Relaxed structures: P-42m AgIn5Se8(001) on I4/mmm Ba3In2O6(001)

2 cells of AgIn5Se8(001) on 4 of Ba3In2O6(001), with [100] along [1-10]; the film is strained by +2.1% and +2.1% in the plane and −2.5% along its normal. The learned potential PET-MAD placed the film on the substrate, for up to three pairs of terminations. DFT then relaxed up to 6 Å on each side of the interface, with the rest of the substrate held and the rest of the film rigid, and the same atoms of each slab alone.

The interface (4 Ag, 36 Ba, 44 In, 72 O and 32 Se atoms), relaxed in r2SCAN+rVV10:
188
Lattice="4.1927 4.1927 0 -8.3855 8.3855 0 0 0 67.2" pbc="T T F"
O -2.101 2.101 6.806
O 2.092 2.101 6.806
O -6.293 6.294 6.806
O -2.101 6.294 6.806
Ba 0.002 4.19 7.127
Ba -4.191 8.383 7.127
Ba 0.002 8.383 7.127
Ba -4.191 12.575 7.127
In -2.096 2.098 8.865
In 2.096 2.098 8.865
In -6.289 6.29 8.865
In -2.096 6.29 8.865
O -0.001 2.096 9.263
O -2.097 4.193 9.265
O 2.096 4.193 9.265
O -4.194 6.288 9.263
O -0.001 6.288 9.263
O -6.29 8.386 9.265
O -2.097 8.386 9.265
O -4.194 10.481 9.263
Ba -0.001 4.191 11.074
Ba 4.192 4.192 11.074
Ba -4.194 8.384 11.074
Ba -0.001 8.384 11.074
O 0 2.096 12.887
O -2.096 4.193 12.887
O 2.096 4.193 12.887
O -4.193 6.289 12.887
O 0 6.289 12.887
O -6.289 8.386 12.887
O -2.096 8.386 12.887
O -4.193 10.482 12.887
In -2.096 2.096 13.281
In 2.096 2.096 13.281
In -6.289 6.289 13.281
In -2.096 6.289 13.281
Ba 0 0 15.026
Ba -4.193 4.193 15.026
Ba 0 4.193 15.026
Ba -4.193 8.386 15.026
O -2.096 2.096 15.364
O 2.096 2.096 15.364
O -6.289 6.289 15.364
O -2.096 6.289 15.364
O 0 0 17.572
O -4.193 4.193 17.572
O 0 4.193 17.572
O -4.193 8.386 17.572
Ba -2.096 2.096 17.909
Ba 2.096 2.096 17.909
Ba -6.289 6.289 17.909
Ba -2.096 6.289 17.909
In 0 0 19.654
In -4.193 4.193 19.654
In 0 4.193 19.654
In -4.193 8.385 19.654
O 0 2.096 20.048
O -2.096 4.193 20.048
O 2.096 4.193 20.048
O -4.193 6.289 20.048
O 0 6.289 20.048
O -6.289 8.386 20.048
O -2.096 8.386 20.048
O -4.193 10.482 20.048
Ba -2.096 2.096 21.854
Ba 2.096 2.096 21.854
Ba -6.289 6.289 21.854
Ba -2.096 6.289 21.854
O 0 2.096 23.66
O -2.096 4.193 23.66
O 2.096 4.193 23.66
O -4.193 6.289 23.66
O 0 6.289 23.66
O -6.289 8.386 23.66
O -2.096 8.386 23.66
O -4.193 10.482 23.66
In 0 0 24.054
In -4.193 4.193 24.054
In 0 4.193 24.054
In -4.193 8.386 24.054
Ba -2.096 2.096 25.798
Ba 2.096 2.096 25.798
Ba -6.289 6.289 25.798
Ba -2.096 6.289 25.798
O 0 0 26.136
O -4.193 4.193 26.136
O 0 4.193 26.136
O -4.193 8.385 26.136
O -2.096 2.096 28.344
O 2.096 2.096 28.344
O -6.289 6.289 28.344
O -2.096 6.289 28.344
Ba 0 0 28.682
Ba -4.193 4.193 28.682
Ba 0 4.193 28.682
Ba -4.193 8.386 28.682
In -2.096 2.096 30.426
In 2.096 2.096 30.426
In -6.289 6.289 30.426
In -2.096 6.289 30.426
O 0 2.096 30.82
O -2.096 4.193 30.82
O 2.096 4.193 30.82
O -4.193 6.289 30.82
O 0 6.289 30.82
O -6.289 8.386 30.82
O -2.096 8.386 30.82
O -4.193 10.482 30.82
Ba 0.007 4.184 32.603
Ba -0.017 8.388 32.617
Ba -8.373 8.374 32.651
Ba -4.214 8.397 32.657
O -4.22 6.293 34.341
O 0.018 2.093 34.42
O -2.095 4.187 34.38
O 2.102 4.183 34.417
O -0.012 6.269 34.423
O -2.119 8.383 34.379
O -4.204 10.502 34.539
O -6.31 8.388 34.605
In -2.137 6.292 34.739
In 2.089 6.286 34.78
In 2.092 2.095 34.89
In -2.106 10.451 34.901
Ba -0.153 4.27 36.468
Ba 4.059 4.253 36.6
Ba -0.034 8.312 36.621
Ba -4.144 8.144 36.71
O -1.971 2.119 36.828
O -2.1 6.305 36.798
O -5.971 6.152 36.92
O 2.08 2.326 36.969
Ag 1.347 2.723 38.972
Se -3.776 5.182 39.841
Se 0.477 5.051 39.855
Se -3.798 9.325 39.907
Se 0.462 0.487 40.008
In -1.699 4.861 41.278
In -1.661 9.079 41.296
In 2.52 4.871 41.425
In -5.779 9.015 41.459
Se -1.805 6.978 42.935
Se -1.508 2.817 42.983
Se 2.314 2.775 43.05
Se -5.686 6.924 43.065
In 0.414 6.993 44.3
In -3.779 11.185 44.3
Se 0.42 0.892 45.566
Se 0.412 4.707 45.565
Se -3.773 5.084 45.566
Se -3.78 8.899 45.565
In -1.682 4.897 47.217
In 2.511 4.895 47.211
In -5.875 9.089 47.217
In -1.682 9.087 47.211
Se -1.87 2.798 48.694
Se 2.713 2.8 48.694
Se -6.063 6.99 48.694
Se -1.479 6.993 48.694
Ag 0.421 2.801 50.026
Ag -3.772 6.994 50.026
Se 0.41 0.505 51.339
Se -3.782 4.698 51.339
Se 0.417 5.101 51.339
Se -3.776 9.293 51.339
In -1.682 4.893 52.815
In 2.51 4.894 52.824
In -5.875 9.086 52.815
In -1.683 9.087 52.824
Se -1.505 2.802 54.468
Se 2.332 2.794 54.469
Se -5.698 6.994 54.468
Se -1.861 6.987 54.469
In 0.414 6.993 55.745
In -3.779 11.185 55.745
Se 0.376 0.871 57.018
Se 0.451 4.725 57.014
Se -3.75 5.076 57.039
Se -3.813 8.908 57.039
In -1.684 9.086 58.639
In -1.622 4.789 58.676
In 2.508 4.888 58.739
In -5.941 9.189 58.682
Se -6.23 7 60.143
Se -1.329 6.975 60.142
Se -1.677 2.783 60.203
Se 2.506 2.806 60.212
Ag -3.78 6.985 60.333

The strained slab of P-42m AgIn5Se8(001) alone (4 Ag, 20 In and 32 Se atoms), relaxed in r2SCAN+rVV10:
56
Lattice="4.1927 4.1927 0 -8.3855 8.3855 0 0 0 34.56" pbc="T T F"
Ag 0.395 2.793 6.964
Se -3.811 4.904 7.09
Se -3.789 9.076 7.091
Se 0.385 5.242 7.157
Se -7.979 8.73 7.158
In -1.805 4.957 8.618
In -5.793 9.019 8.623
In -1.704 9.087 8.56
In 2.492 4.893 8.664
Se -1.528 2.831 10.26
Se 2.311 2.763 10.261
Se -5.73 6.95 10.287
Se -1.868 7.028 10.283
In 0.392 6.989 11.564
In -3.801 11.181 11.564
Se 0.398 0.888 12.829
Se 0.391 4.703 12.829
Se -3.794 5.08 12.829
Se -3.802 8.895 12.829
In -1.704 4.893 14.48
In 2.489 4.891 14.474
In -5.897 9.085 14.48
In -1.704 9.084 14.474
Se -1.892 2.794 15.957
Se 2.692 2.796 15.957
Se -6.085 6.987 15.957
Se -1.501 6.989 15.957
Ag 0.399 2.797 17.29
Ag -3.794 6.99 17.29
Se 0.388 0.502 18.602
Se -3.804 4.694 18.602
Se 0.395 5.097 18.602
Se -3.798 9.289 18.602
In -1.704 4.889 20.079
In 2.488 4.89 20.087
In -5.897 9.082 20.079
In -1.705 9.083 20.087
Se -1.527 2.798 21.732
Se 2.31 2.79 21.732
Se -5.72 6.99 21.732
Se -1.882 6.983 21.732
In 0.392 6.989 23.009
In -3.801 11.181 23.009
Se 0.354 0.867 24.281
Se 0.43 4.721 24.278
Se -3.772 5.072 24.303
Se -3.835 8.904 24.303
In -1.644 4.785 25.94
In -1.706 9.082 25.903
In -5.963 9.185 25.945
In 2.486 4.884 26.003
Se -6.252 6.996 27.407
Se -1.351 6.971 27.406
Se -1.699 2.779 27.467
Se 2.484 2.802 27.476
Ag -3.802 6.981 27.596
